Relaxed structures: Pa-3 PdAs2(110) on Pn-3m Ag2O(110)

2 cells of PdAs2(110) on 3 of Ag2O(110), with [1-10] along [1-11]; the film is strained by −3.6% and −3.6% in the plane and +3.5% along its normal. The learned potential PET-MAD placed the film on the substrate, for up to three pairs of terminations. DFT then relaxed up to 6 Å on each side of the interface, with the rest of the substrate held and the rest of the film rigid, and the same atoms of each slab alone.

The interface (84 Ag, 48 As, 42 O and 24 Pd atoms), relaxed in r2SCAN+rVV10:
198
Lattice="4.7286 6.6872 0 -9.4571 6.6872 0 0 0 50.4" pbc="T T F"
Ag -7.308 6.701 7.553
Ag -2.579 6.701 7.553
Ag 2.149 6.701 7.553
O -9.364 6.704 8.222
O -4.635 6.704 8.222
O 0.094 6.704 8.222
O -2.198 3.36 8.309
O -6.927 10.047 8.309
O -2.198 10.047 8.309
Ag -0.881 1.828 8.498
Ag -5.596 4.883 8.487
Ag -0.867 4.883 8.487
Ag -5.609 8.515 8.498
Ag -0.881 8.515 8.498
Ag -5.596 11.57 8.487
Ag -3.379 3.36 9.969
Ag 1.35 3.36 9.969
Ag -3.379 10.047 9.969
Ag -8.45 6.694 10.133
Ag -3.721 6.694 10.133
Ag 1.008 6.694 10.133
O -4.643 3.356 11.615
O 0.085 3.356 11.615
O -4.643 10.043 11.615
Ag -1.135 1.687 11.671
Ag -5.866 5.024 11.677
Ag -1.137 5.024 11.677
O -7.077 6.7 11.7
O -2.348 6.7 11.7
O 2.38 6.7 11.7
Ag -5.864 8.374 11.671
Ag -1.135 8.374 11.671
Ag -5.866 11.711 11.677
Ag -3.546 3.344 13.352
Ag 1.182 3.344 13.352
Ag -8.275 6.687 13.352
Ag -3.546 6.687 13.352
Ag 1.182 6.687 13.352
Ag -3.546 10.031 13.352
O 0 0 15.024
Ag -1.182 1.672 15.024
O -2.364 3.344 15.024
O 2.364 3.344 15.024
Ag -5.911 5.015 15.024
Ag -1.182 5.015 15.024
Ag 3.546 5.015 15.024
O -4.729 6.687 15.024
O 0 6.687 15.024
Ag -5.911 8.359 15.024
Ag -1.182 8.359 15.024
O -2.364 10.031 15.024
Ag -3.546 3.344 16.696
Ag 1.182 3.344 16.696
Ag -8.275 6.687 16.696
Ag -3.546 6.687 16.696
Ag 1.182 6.687 16.696
Ag -3.546 10.031 16.696
Ag -1.182 1.672 18.367
O -4.729 3.344 18.367
O 0 3.344 18.367
Ag -5.911 5.015 18.367
Ag -1.182 5.015 18.367
Ag 3.546 5.015 18.367
O -7.093 6.687 18.367
O -2.364 6.687 18.367
O 2.364 6.687 18.367
Ag -5.911 8.359 18.367
Ag -1.182 8.359 18.367
O -4.729 10.031 18.367
Ag -3.546 3.344 20.039
Ag 1.182 3.344 20.039
Ag -8.275 6.687 20.039
Ag -3.546 6.687 20.039
Ag 1.182 6.687 20.039
Ag -3.546 10.031 20.039
O 0 0 21.711
Ag -1.182 1.672 21.711
O -2.364 3.344 21.711
O 2.364 3.344 21.711
Ag -5.911 5.015 21.711
Ag -1.182 5.015 21.711
Ag 3.546 5.015 21.711
O -4.729 6.687 21.711
O 0 6.687 21.711
Ag -5.911 8.359 21.711
Ag -1.182 8.359 21.711
O -2.364 10.031 21.711
Ag -3.546 3.344 23.383
Ag 1.182 3.344 23.383
Ag -8.275 6.687 23.383
Ag -3.546 6.687 23.383
Ag 1.182 6.687 23.383
Ag -3.546 10.031 23.383
O -6.695 6.629 24.697
Ag -1.321 1.639 24.943
Ag -5.677 4.835 24.899
Ag -5.662 8.425 24.86
O -0.105 3.315 24.999
Ag -5.927 11.67 24.958
O 2.241 6.622 25.128
O -2.327 6.771 25.052
Ag -1.044 8.378 25.052
Ag -1.198 5.038 25.19
O -4.524 10.134 25.181
O -4.4 3.218 25.271
Ag 1.515 2.542 26.24
Ag -8.08 6.389 26.23
Ag -3.915 6.675 26.396
Ag -3.182 3.145 27.007
Ag 1.204 6.578 26.972
Ag -3.307 9.577 26.964
O -4.883 12.86 27.534
Ag -6.299 10.981 27.618
O -5.466 6.428 27.728
Ag -5.826 4.321 27.792
Ag -1.007 8.242 27.823
Ag -0.907 1.391 27.887
Ag 0.303 4.155 28.11
Ag -2.164 5.575 28.22
Ag -6.731 8 28.355
O -1.804 3.183 28.609
O -0.058 6.479 28.723
O -4.795 9.683 28.766
Ag -3.642 11.92 29.098
Ag -3.988 7.502 29.175
O 1.516 2.733 29.505
As 2.555 5.621 29.819
As -1.983 9.389 29.857
As -3.215 5.339 30.676
Pd -2.166 3.12 30.77
Pd 0.528 6.584 30.811
Pd -4.217 9.933 30.845
As -1.092 0.926 30.86
As 1.243 1.762 30.909
Pd -6.78 6.542 30.91
As -5.474 4.525 30.978
As -1.331 7.864 31.727
As -0.284 4.467 31.798
As -6.16 11.113 31.784
As -4.981 7.854 31.95
Pd -3.154 6.569 32.94
As -3.124 2.718 32.958
Pd 1.476 3.16 32.968
As -7.916 6.022 33.038
As 1.467 7.015 33.019
As -3.222 10.34 33.045
Pd 3.876 6.495 33.07
Pd -0.783 9.913 33.079
As -1.321 5.241 33.889
As -6.101 8.606 33.987
As -0.206 1.884 34.207
As -4.869 5.299 34.205
Pd -1.988 3.209 35.181
As 1.611 4.41 35.188
Pd -6.716 6.544 35.196
Pd 0.357 6.529 35.196
As -3.09 7.755 35.188
As -0.891 8.647 35.207
Pd -4.369 9.859 35.211
As -5.63 11.971 35.228
As -3.82 4.474 36.205
As -8.549 7.818 36.205
As 2.09 7.815 36.382
As -2.639 11.158 36.382
Pd 1.57 3.212 37.385
As -0.832 3.708 37.37
As -0.725 6.09 37.434
Pd 3.901 6.505 37.407
Pd -3.159 6.556 37.385
As -5.561 7.052 37.37
As -5.454 9.433 37.434
Pd -0.827 9.848 37.407
As 0.989 8.538 38.414
As -3.74 11.882 38.414
As 2.213 5.213 38.74
As -2.515 8.556 38.74
Pd -1.983 3.189 39.471
As -3.243 5.267 39.488
Pd -6.712 6.532 39.471
As -7.972 8.61 39.488
As -0.753 1.106 39.56
As -5.482 4.449 39.56
Pd 0.367 6.539 39.736
Pd -4.362 9.883 39.736
As -0.294 4.404 40.931
As -5.023 7.747 40.931
As -1.499 7.759 40.862
As -6.228 11.102 40.862
As -3.162 2.823 41.657
Pd 1.48 2.903 41.707
As -7.89 6.167 41.657
Pd -3.248 6.247 41.707
Pd 3.882 6.657 41.672
Pd -0.847 10.001 41.672
As 1.523 7.078 41.973
As -3.205 10.421 41.973
As -1.831 4.526 42.851
As -6.56 7.869 42.851

The strained slab of Pa-3 PdAs2(110) alone (48 As and 24 Pd atoms), relaxed in r2SCAN+rVV10:
72
Lattice="4.7286 6.6872 0 -9.4571 6.6872 0 0 0 26.88" pbc="T T F"
As 2.804 5.81 6.876
As -1.924 9.153 6.876
As -3.239 5.213 7.807
As -7.967 8.556 7.807
As -0.825 1.01 8.057
Pd -2.052 3.141 8.108
As -5.553 4.353 8.057
Pd -6.781 6.484 8.108
Pd 0.642 6.655 8.066
Pd -4.087 9.998 8.066
As -0.191 4.513 8.927
As -4.92 7.856 8.927
As -1.369 7.853 8.854
As -6.097 11.196 8.854
Pd 1.563 3.162 10.032
Pd -3.166 6.505 10.032
As -3.176 2.729 10.175
As -7.905 6.072 10.175
Pd 3.901 6.533 10.248
Pd -0.828 9.877 10.248
As 1.524 7.044 10.268
As -3.204 10.387 10.268
As -1.303 5.231 11.015
As -6.031 8.574 11.015
As -0.141 1.934 11.334
As -4.869 5.277 11.334
Pd -1.964 3.221 12.333
As 1.611 4.397 12.318
Pd -6.692 6.565 12.332
As -3.117 7.741 12.318
Pd 0.349 6.528 12.359
As -0.919 8.637 12.382
Pd -4.379 9.872 12.359
As -5.648 11.98 12.382
As -3.813 4.482 13.35
As -8.542 7.825 13.35
As 2.097 7.822 13.527
As -2.632 11.166 13.527
Pd 1.577 3.22 14.531
As -0.825 3.716 14.516
Pd -3.152 6.564 14.531
As -5.554 7.059 14.516
As -0.718 6.097 14.579
Pd 3.909 6.512 14.553
As -5.447 9.441 14.579
Pd -0.82 9.856 14.553
As 0.996 8.546 15.559
As -3.733 11.89 15.559
As 2.22 5.22 15.885
As -2.508 8.564 15.885
Pd -1.976 3.196 16.617
As -3.236 5.274 16.634
Pd -6.705 6.54 16.617
As -7.965 8.618 16.634
As -0.746 1.113 16.706
As -5.475 4.457 16.706
Pd 0.374 6.547 16.882
Pd -4.355 9.89 16.882
As -1.492 7.766 18.008
As -6.221 11.11 18.008
As -0.287 4.411 18.076
As -5.016 7.755 18.076
As -3.155 2.831 18.803
As -7.883 6.174 18.803
Pd 3.889 6.665 18.817
Pd -0.84 10.009 18.817
Pd 1.487 2.911 18.853
Pd -3.241 6.254 18.853
As 1.53 7.085 19.119
As -3.198 10.429 19.119
As -1.824 4.533 19.996
As -6.553 7.877 19.996
